Relaxed point defects in SnO2 (P42/mnm)

Each is one defect in a periodic cell, named by the atoms that it adds and removes. Nearby atoms may have rearranged, and its site needn't be the most stable one. Unless it was free, the lattice is the bulk crystal's, which may come from another functional.

One interstitial S atom (O48SSn24, charge -2), loosely relaxed in r2SCAN:
73
Lattice="9.52 0 0 0 9.52 0 0 0 9.6024" pbc="T T T"
Sn 0.027 0 0.018
O 8.045 3.32 0.002
O 6.245 6.197 0.005
Sn 4.731 9.503 0.012
S 2.369 9.486 0.795
O 8.605 0.947 1.606
Sn 2.388 2.343 1.581
Sn 7.097 2.362 1.605
O 0.978 3.892 1.625
O 5.699 3.86 1.593
O 3.783 5.629 1.625
O 8.579 5.659 1.596
Sn 2.372 7.167 1.588
Sn 7.187 7.164 1.609
O 5.676 8.578 1.608
O 4.314 1.332 1.749
O 0.41 8.172 1.762
Sn 4.818 0.035 3.213
O 1.4 1.457 3.225
O 3.23 3.342 3.228
O 8.085 3.328 3.187
Sn 4.733 4.738 3.192
Sn 0.027 4.78 3.194
O 1.531 6.176 3.233
O 6.196 6.192 3.188
O 3.368 8.053 3.236
Sn 9.458 9.485 3.215
O 6.385 1.387 3.281
O 7.879 8.144 3.291
O 3.828 0.942 4.792
O 8.64 0.937 4.842
Sn 2.332 2.365 4.792
Sn 7.216 2.408 4.815
O 0.885 3.841 4.82
O 5.713 3.817 4.772
O 3.874 5.676 4.82
O 8.569 5.706 4.773
Sn 7.058 7.112 4.819
Sn 2.428 7.153 4.799
O 0.933 8.58 4.793
O 5.642 8.591 4.843
Sn 4.748 0.051 6.404
O 1.441 1.444 6.406
O 6.222 1.501 6.381
O 3.313 3.257 6.355
O 8.085 3.335 6.428
Sn 4.785 4.679 6.384
Sn 9.495 4.84 6.386
O 6.193 6.187 6.431
O 1.451 6.258 6.361
O 8.058 8.024 6.381
O 3.321 8.077 6.406
Sn 0.012 9.472 6.405
O 0.994 4.004 7.917
O 3.754 5.501 7.912
O 8.563 0.855 7.972
O 3.842 0.981 7.975
Sn 2.348 2.439 7.984
Sn 7.163 2.355 8.01
O 5.708 3.816 8.014
O 8.576 5.708 8.015
Sn 2.421 7.087 7.987
Sn 7.117 7.166 8.009
O 0.909 8.527 7.968
O 5.736 8.681 7.964
O 3.747 7.566 9.426
O 1.059 1.939 9.454
O 6.27 1.403 9.576
O 3.323 3.297 9.594
Sn 0.024 4.718 9.593
Sn 4.737 4.809 9.59
O 1.444 6.224 9.595
O 8.001 8.121 9.575

One interstitial S atom (O48SSn24), loosely relaxed in r2SCAN:
73
Lattice="9.52 0 0 0 9.52 0 0 0 9.6024" pbc="T T T"
S 3.178 0.527 1.328
O 8.59 0.921 1.568
Sn 7.117 2.36 1.609
Sn 2.184 2.606 1.554
O 5.681 3.829 1.588
O 0.789 3.952 1.566
O 3.826 5.652 1.563
O 8.552 5.711 1.58
Sn 2.397 7.127 1.564
Sn 7.128 7.128 1.575
O 0.869 8.547 1.551
O 5.701 8.582 1.57
O 4.305 1.383 2.216
Sn 9.492 0.004 3.177
O 1.36 1.534 3.179
O 8.052 3.343 3.183
O 3.127 3.473 3.178
Sn 4.737 4.756 3.18
Sn 9.482 4.812 3.203
O 1.449 6.233 3.172
O 6.189 6.227 3.19
O 3.428 7.971 3.199
O 8.03 8.068 3.195
O 6.471 1.306 3.267
Sn 4.972 9.392 3.313
O 5.661 3.778 4.749
O 0.958 8.595 4.742
O 3.831 0.879 4.781
O 8.642 0.922 4.818
Sn 2.376 2.357 4.753
Sn 7.194 2.385 4.81
O 0.894 3.824 4.772
O 3.85 5.67 4.8
O 8.589 5.67 4.8
Sn 2.411 7.135 4.769
Sn 7.162 7.091 4.8
O 5.733 8.53 4.919
O 1.431 6.221 6.341
Sn 4.707 0.032 6.383
O 1.452 1.447 6.368
O 6.198 1.467 6.378
O 3.292 3.275 6.357
O 8.063 3.31 6.411
Sn 0.022 4.733 6.374
Sn 4.765 4.708 6.37
O 6.236 6.147 6.379
O 3.294 8.05 6.387
O 8.121 8.005 6.371
Sn 0.032 9.484 6.374
O 8.523 0.855 7.934
O 3.813 5.615 7.943
O 8.582 5.68 7.944
O 5.727 8.566 7.885
O 3.83 0.925 7.959
Sn 2.352 2.377 7.966
Sn 7.129 2.351 7.989
O 5.671 3.793 7.988
O 0.942 3.894 7.977
Sn 2.354 7.071 7.954
Sn 7.152 7.108 7.951
O 0.948 8.599 7.998
O 1.191 1.64 9.474
Sn 9.437 4.798 9.546
O 3.393 7.862 9.494
Sn 4.865 9.404 9.463
Sn 9.471 0.01 9.556
O 6.218 1.415 9.595
O 3.267 3.323 9.574
O 8.026 3.303 9.586
Sn 4.754 4.75 9.565
O 1.411 6.204 9.58
O 6.202 6.211 9.56
O 8.024 8.063 9.561

One interstitial S atom (O48SSn24, charge +2), loosely relaxed in r2SCAN:
73
Lattice="9.52 0 0 0 9.52 0 0 0 9.6024" pbc="T T T"
O 3.254 8.054 0.009
O 3.723 0.908 1.565
O 8.691 0.962 1.574
S 2.079 1.242 1.552
Sn 7.143 2.34 1.575
Sn 2.6 3.614 1.578
O 5.657 3.817 1.574
O 0.68 3.871 1.577
O 3.679 5.451 1.575
O 8.522 5.758 1.576
Sn 2.303 7.127 1.576
Sn 7.131 7.234 1.578
O 0.695 8.366 1.575
O 5.614 8.624 1.577
O 3.251 8.058 3.141
O 6.193 1.425 3.161
O 7.982 3.325 3.177
Sn 9.367 4.822 3.212
O 1.485 6.092 3.165
O 6.223 6.279 3.157
O 7.973 8.13 3.203
Sn 4.751 9.481 3.224
Sn 9.498 9.463 3.204
O 1.59 1.268 3.345
O 3.425 3.373 3.339
Sn 4.929 4.777 3.253
O 0.876 3.804 4.723
O 8.636 0.929 4.773
O 3.868 0.957 4.781
Sn 7.148 2.332 4.788
Sn 2.383 2.395 4.817
O 5.752 3.836 4.835
O 3.909 5.733 4.764
O 8.569 5.723 4.826
Sn 2.375 7.092 4.779
Sn 7.124 7.178 4.809
O 0.858 8.471 4.783
O 5.627 8.556 4.796
O 1.481 1.426 6.382
O 6.233 1.402 6.377
O 8.094 3.258 6.376
O 3.289 3.358 6.374
Sn 0.009 4.709 6.379
Sn 4.768 4.788 6.376
O 1.506 6.11 6.377
O 6.217 6.228 6.375
O 3.243 8.077 6.376
O 8.02 8.132 6.379
Sn 0.028 9.496 6.378
Sn 4.723 9.513 6.376
Sn 2.393 2.4 7.933
O 5.752 3.836 7.917
O 8.569 5.721 7.93
Sn 7.12 7.173 7.944
O 8.645 0.934 7.985
O 3.866 0.954 7.974
Sn 7.15 2.332 7.963
O 0.878 3.8 8.035
O 3.909 5.732 7.987
Sn 2.375 7.091 7.974
O 0.86 8.474 7.975
O 5.627 8.554 7.954
O 1.602 1.264 9.421
O 3.425 3.373 9.416
Sn 4.93 4.778 9.499
Sn 9.368 4.822 9.544
O 7.965 8.127 9.55
Sn 4.758 9.477 9.528
O 6.197 1.423 9.589
O 7.98 3.327 9.575
O 1.486 6.092 9.587
O 6.222 6.279 9.599
Sn 9.489 9.453 9.552

One interstitial S atom (O48SSn24, charge +4), loosely relaxed in r2SCAN:
73
Lattice="9.52 0 0 0 9.52 0 0 0 9.6024" pbc="T T T"
S 2.976 0.028 -0.001
Sn 9.48 0.08 0.001
O 6.202 1.624 0
O 1.268 1.718 0.002
O 3.307 3.322 -0.001
O 8.106 3.346 0.001
Sn 0.033 4.773 0
Sn 4.754 4.794 0
O 6.189 6.299 0.001
O 7.801 8.246 0.002
Sn 5.922 9.243 0.002
O 3.69 0.73 1.212
O 0.914 8.601 1.55
O 8.511 0.917 1.604
Sn 2.311 2.527 1.61
Sn 7.174 2.503 1.625
O 5.705 3.916 1.592
O 0.951 3.971 1.632
O 3.809 5.703 1.606
O 8.653 5.686 1.586
Sn 2.29 7.041 1.688
Sn 7.174 6.984 1.689
O 5.731 8.488 1.772
O 1.463 1.451 3.143
O 6.104 1.484 3.12
Sn 9.494 0.01 3.201
O 3.363 3.216 3.187
O 8.061 3.295 3.245
Sn 4.74 4.753 3.22
Sn 9.498 4.75 3.248
O 8.107 8.018 3.195
O 3.266 8.107 3.155
Sn 4.764 9.478 3.244
O 1.397 6.231 3.272
O 6.216 6.167 3.256
O 3.797 0.872 4.802
O 8.524 0.904 4.802
Sn 2.357 2.341 4.801
Sn 7.064 2.342 4.802
O 0.948 3.812 4.802
O 5.642 3.799 4.801
O 3.794 5.692 4.802
O 8.574 5.665 4.802
Sn 7.169 7.142 4.803
Sn 2.368 7.185 4.802
O 5.702 8.583 4.801
O 0.946 8.667 4.803
O 1.398 6.232 6.335
O 6.214 6.169 6.349
Sn 9.494 0.011 6.405
O 3.362 3.216 6.416
O 8.06 3.296 6.357
Sn 4.741 4.752 6.383
Sn 9.498 4.752 6.356
O 8.107 8.02 6.41
O 3.269 8.106 6.445
Sn 4.765 9.479 6.36
O 1.46 1.455 6.458
O 6.105 1.484 6.481
O 5.734 8.494 7.833
Sn 2.297 7.044 7.915
Sn 7.173 6.987 7.915
O 8.512 0.918 8
Sn 2.309 2.526 7.992
Sn 7.174 2.502 7.977
O 5.705 3.915 8.011
O 0.948 3.969 7.971
O 3.811 5.702 7.996
O 8.65 5.685 8.017
O 0.92 8.604 8.055
O 3.67 0.733 8.377
O 1.494 6.28 9.601
O 3.642 8.142 9.595

One interstitial S atom (O48SSn24, charge -1, atomic moments summing to 0.8 μB), loosely relaxed in r2SCAN:
73
Lattice="9.52 0 0 0 9.52 0 0 0 9.6024" pbc="T T T"
O 6.247 6.243 0.006
S 1.83 9.28 1.189
O 8.559 0.9 1.582
O 4.04 1.082 1.599
Sn 2.379 2.404 1.573
Sn 7.135 2.375 1.587
O 5.727 3.845 1.582
O 0.98 3.916 1.597
O 3.856 5.611 1.605
O 8.553 5.619 1.594
Sn 2.393 6.998 1.637
Sn 7.216 7.177 1.62
O 5.721 8.607 1.598
O 0.358 7.858 2.029
O 6.245 1.466 3.219
O 1.353 1.588 3.228
O 3.325 3.303 3.198
O 8.098 3.294 3.183
Sn 4.794 4.74 3.202
Sn 0.021 4.758 3.202
O 6.222 6.209 3.19
O 3.408 7.989 3.223
Sn 4.804 9.517 3.203
Sn 9.496 9.497 3.185
O 1.637 6.016 3.291
O 7.839 8.218 3.289
O 3.803 0.924 4.77
O 8.615 0.927 4.802
Sn 2.361 2.404 4.786
Sn 7.184 2.386 4.793
O 0.902 3.849 4.834
O 5.738 3.842 4.792
O 3.9 5.681 4.818
O 8.596 5.73 4.764
Sn 2.434 7.135 4.809
Sn 7.089 7.149 4.816
O 0.98 8.607 4.767
O 5.651 8.613 4.849
Sn 0.045 9.498 6.349
Sn 4.729 0.055 6.401
O 1.467 1.477 6.394
O 6.179 1.517 6.379
O 3.361 3.277 6.364
O 8.072 3.343 6.39
Sn 4.796 4.743 6.39
Sn 9.507 4.833 6.383
O 6.226 6.214 6.42
O 1.463 6.262 6.392
O 8.095 8.046 6.383
O 3.334 8.073 6.404
O 8.551 0.929 7.885
O 0.976 3.96 7.929
O 0.94 8.609 7.94
O 5.754 8.676 7.946
O 3.788 0.911 8.037
Sn 7.141 2.405 7.976
Sn 2.392 2.458 7.971
O 5.722 3.859 7.999
O 3.817 5.611 7.956
O 8.583 5.706 8.008
Sn 2.42 7.148 8.003
Sn 7.144 7.173 7.997
Sn 9.437 0.1 9.486
O 1.22 1.851 9.482
O 3.632 7.793 9.503
O 6.256 1.446 9.563
O 3.36 3.319 9.586
O 8.092 3.289 9.58
Sn 0.019 4.745 9.579
Sn 4.794 4.795 9.586
O 1.47 6.214 9.58
O 8.047 8.116 9.57
Sn 4.802 9.487 9.591

One interstitial S atom (O48SSn24, charge +1, atomic moments summing to 0.8 μB), loosely relaxed in r2SCAN:
73
Lattice="9.52 0 0 0 9.52 0 0 0 9.6024" pbc="T T T"
O 6.198 1.393 0
O 3.282 3.287 0.003
S 3.067 0.504 1.363
Sn 2.389 7.068 1.545
O 0.982 8.629 1.539
O 8.594 0.911 1.568
Sn 7.129 2.358 1.6
Sn 2.163 2.651 1.586
O 5.679 3.811 1.591
O 0.776 3.983 1.567
O 3.827 5.629 1.569
O 8.553 5.715 1.579
Sn 7.131 7.12 1.574
O 5.694 8.579 1.578
O 4.241 1.324 2.116
O 3.385 8.05 3.14
Sn 9.49 0.016 3.184
O 1.366 1.541 3.189
O 8.05 3.334 3.182
O 3.156 3.453 3.189
Sn 4.759 4.75 3.187
Sn 9.464 4.818 3.211
O 1.443 6.241 3.168
O 6.193 6.237 3.188
O 8.039 8.071 3.183
O 6.426 1.333 3.254
Sn 4.999 9.393 3.32
O 0.959 8.608 4.737
O 3.852 0.892 4.754
O 8.63 0.925 4.818
Sn 2.378 2.365 4.767
Sn 7.19 2.391 4.814
O 0.898 3.826 4.768
O 5.662 3.784 4.759
O 3.857 5.696 4.784
O 8.587 5.672 4.806
Sn 7.167 7.096 4.804
Sn 2.409 7.152 4.757
O 5.726 8.521 4.925
O 1.437 6.222 6.332
Sn 4.698 0.042 6.389
O 1.475 1.438 6.377
O 6.184 1.464 6.379
O 3.309 3.263 6.369
O 8.062 3.307 6.415
Sn 0.028 4.728 6.374
Sn 4.762 4.721 6.371
O 6.239 6.147 6.38
O 8.127 8.011 6.371
O 3.29 8.065 6.377
Sn 0.033 9.49 6.375
O 8.535 0.872 7.938
O 8.584 5.678 7.937
Sn 2.356 7.077 7.942
Sn 7.161 7.106 7.947
O 5.737 8.557 7.867
O 3.824 0.893 8.026
Sn 7.115 2.345 7.987
Sn 2.36 2.384 7.976
O 5.666 3.79 7.989
O 0.942 3.886 7.987
O 3.802 5.604 7.951
O 0.954 8.605 7.999
Sn 9.468 0.013 9.545
O 1.229 1.628 9.498
Sn 9.42 4.8 9.539
O 3.414 7.848 9.498
Sn 4.889 9.339 9.468
O 8.023 3.293 9.582
Sn 4.765 4.739 9.566
O 1.398 6.212 9.565
O 6.195 6.221 9.56
O 8.033 8.062 9.569

One interstitial S atom (O48SSn24, charge +3, atomic moments summing to 0.8 μB), loosely relaxed in r2SCAN:
73
Lattice="9.52 0 0 0 9.52 0 0 0 9.6024" pbc="T T T"
O 1.562 5.972 0.09
O 3.551 0.791 1.574
O 8.674 0.956 1.576
S 2.118 1.482 1.577
Sn 7.13 2.324 1.575
O 0.573 3.764 1.578
O 5.684 3.81 1.574
Sn 2.489 4.059 1.576
O 3.83 5.6 1.574
O 8.537 5.785 1.577
Sn 2.372 7.218 1.576
Sn 7.09 7.223 1.577
O 0.838 8.519 1.576
O 5.555 8.615 1.574
O 1.562 5.972 3.062
O 1.625 1.238 3.227
O 6.18 1.407 3.16
O 7.936 3.319 3.19
O 3.367 3.417 3.245
Sn 9.314 4.806 3.213
O 6.253 6.252 3.177
O 3.261 8.049 3.19
O 7.969 8.122 3.183
Sn 4.747 9.476 3.241
Sn 9.472 9.457 3.201
Sn 4.969 4.737 3.256
O 0.857 3.778 4.703
O 8.675 0.94 4.772
O 3.853 0.972 4.772
Sn 7.142 2.306 4.798
Sn 2.395 2.421 4.787
O 5.72 3.782 4.847
O 3.924 5.712 4.756
O 8.605 5.744 4.83
Sn 2.381 7.047 4.775
Sn 7.131 7.18 4.815
O 0.872 8.45 4.751
O 5.623 8.552 4.805
O 1.505 1.428 6.376
O 6.236 1.364 6.374
O 8.078 3.257 6.375
O 3.263 3.373 6.376
Sn 0.006 4.686 6.379
Sn 4.772 4.78 6.377
O 1.516 6.076 6.376
O 6.24 6.208 6.377
O 3.227 8.06 6.377
O 8.035 8.141 6.376
Sn 0.066 9.479 6.377
Sn 4.698 9.504 6.377
O 5.721 3.781 7.904
O 8.605 5.744 7.927
Sn 7.133 7.181 7.94
O 5.624 8.552 7.948
O 8.675 0.939 7.98
O 3.853 0.974 7.981
Sn 7.141 2.305 7.951
Sn 2.395 2.421 7.965
O 3.923 5.712 7.995
Sn 2.38 7.047 7.977
O 0.87 8.449 8.002
O 0.857 3.779 8.054
O 1.619 1.244 9.525
O 3.367 3.418 9.509
Sn 4.969 4.738 9.493
Sn 9.313 4.805 9.545
Sn 4.746 9.476 9.51
O 6.181 1.406 9.591
O 7.935 3.318 9.562
O 6.254 6.252 9.577
O 3.26 8.049 9.563
O 7.969 8.123 9.572
Sn 9.473 9.458 9.553
